Relaxed structures: TaMoFe4

The outermost plane of Fe on both faces of a (10-10) film of TaMoFe4 was replaced by Mn, Co or Ru. The film has 24 atoms in its cell. They relaxed, at the in-plane lattice that an earlier step gave it.

A (10-10) film of TaMoFe4, about 8 Å thick, spin-polarized, relaxed in PBEsol:
24
Lattice="4.6597 0 0 0 7.6863 0 0 0 19.7949" pbc="T T F"
Fe 2.33 1.954 6.46
Ta 0 0.515 6.637
Mo 0 3.366 6.874
Fe 1.108 5.764 7.189
Fe 3.552 5.764 7.189
Fe 2.33 7.679 7.745
Fe 2.33 3.896 7.834
Fe 1.16 1.918 8.543
Fe 3.5 1.918 8.543
Fe 2.33 5.798 9.226
Mo 0 4.279 9.317
Ta 0 7.134 9.252
Ta 2.33 0.553 10.543
Mo 2.33 3.408 10.478
Fe 0 1.889 10.569
Fe 1.17 5.768 11.252
Fe 3.49 5.768 11.252
Fe 0 0.007 12.05
Fe 0 3.79 11.961
Fe 1.222 1.922 12.606
Fe 3.438 1.922 12.606
Mo 2.33 4.32 12.92
Ta 2.33 7.172 13.157
Fe 0 5.732 13.335

A (10-10) film of TaMoFe4, about 8 Å thick, with Mn for the outermost Fe, spin-polarized, relaxed in PBEsol:
24
Lattice="4.6597 0 0 0 7.6863 0 0 0 19.8741" pbc="T T F"
Mn 2.33 2.021 6.352
Ta 0 0.518 6.695
Mo 0 3.377 6.918
Fe 1.102 5.775 7.253
Fe 3.558 5.775 7.253
Fe 2.33 0.005 7.79
Fe 2.33 3.911 7.895
Fe 1.162 1.917 8.566
Fe 3.498 1.917 8.566
Fe 2.33 5.803 9.281
Ta 0 7.126 9.298
Mo 0 4.28 9.371
Mo 2.33 3.407 10.503
Ta 2.33 0.56 10.576
Fe 0 1.883 10.593
Fe 1.168 5.769 11.308
Fe 3.492 5.769 11.308
Fe 0 3.776 11.979
Fe 0 7.681 12.084
Fe 1.228 1.912 12.621
Fe 3.432 1.912 12.621
Mo 2.33 4.309 12.956
Ta 2.33 7.168 13.179
Mn 0 5.665 13.522

A (10-10) film of TaMoFe4, about 8 Å thick, with Co for the outermost Fe, spin-polarized, relaxed in PBEsol:
24
Lattice="4.6597 0 0 0 7.6863 0 0 0 19.8741" pbc="T T F"
Co 2.33 1.966 6.526
Ta 0 0.525 6.679
Mo 0 3.353 6.91
Fe 1.109 5.766 7.225
Fe 3.551 5.766 7.225
Fe 2.33 7.682 7.796
Fe 2.33 3.888 7.9
Fe 1.168 1.918 8.584
Fe 3.492 1.918 8.584
Mo 0 4.283 9.331
Fe 2.33 5.785 9.259
Ta 0 7.142 9.286
Mo 2.33 3.404 10.543
Ta 2.33 0.544 10.588
Fe 0 1.902 10.615
Fe 1.162 5.768 11.29
Fe 3.498 5.768 11.29
Fe 0 3.798 11.974
Fe 0 0.005 12.078
Fe 1.221 1.92 12.649
Fe 3.438 1.92 12.649
Mo 2.33 4.333 12.965
Ta 2.33 7.161 13.195
Co 0 5.72 13.348

A (10-10) film of TaMoFe4, about 8 Å thick, with Ru for the outermost Fe, spin-polarized, relaxed in PBEsol:
24
Lattice="4.6597 0 0 0 7.6863 0 0 0 19.8741" pbc="T T F"
Ru 2.33 1.962 6.394
Ta 0 0.501 6.649
Mo 0 3.369 6.885
Fe 1.113 5.751 7.228
Fe 3.547 5.751 7.228
Fe 2.33 7.666 7.789
Fe 2.33 3.877 7.899
Fe 1.166 1.914 8.582
Fe 3.493 1.914 8.582
Mo 0 4.282 9.347
Fe 2.33 5.785 9.264
Ta 0 7.149 9.283
Mo 2.33 3.404 10.527
Ta 2.33 0.538 10.592
Fe 0 1.902 10.61
Fe 1.163 5.773 11.292
Fe 3.496 5.773 11.292
Fe 0 3.81 11.975
Fe 0 0.02 12.085
Fe 1.217 1.935 12.646
Fe 3.443 1.935 12.646
Mo 2.33 4.317 12.989
Ta 2.33 7.185 13.225
Ru 0 5.724 13.48
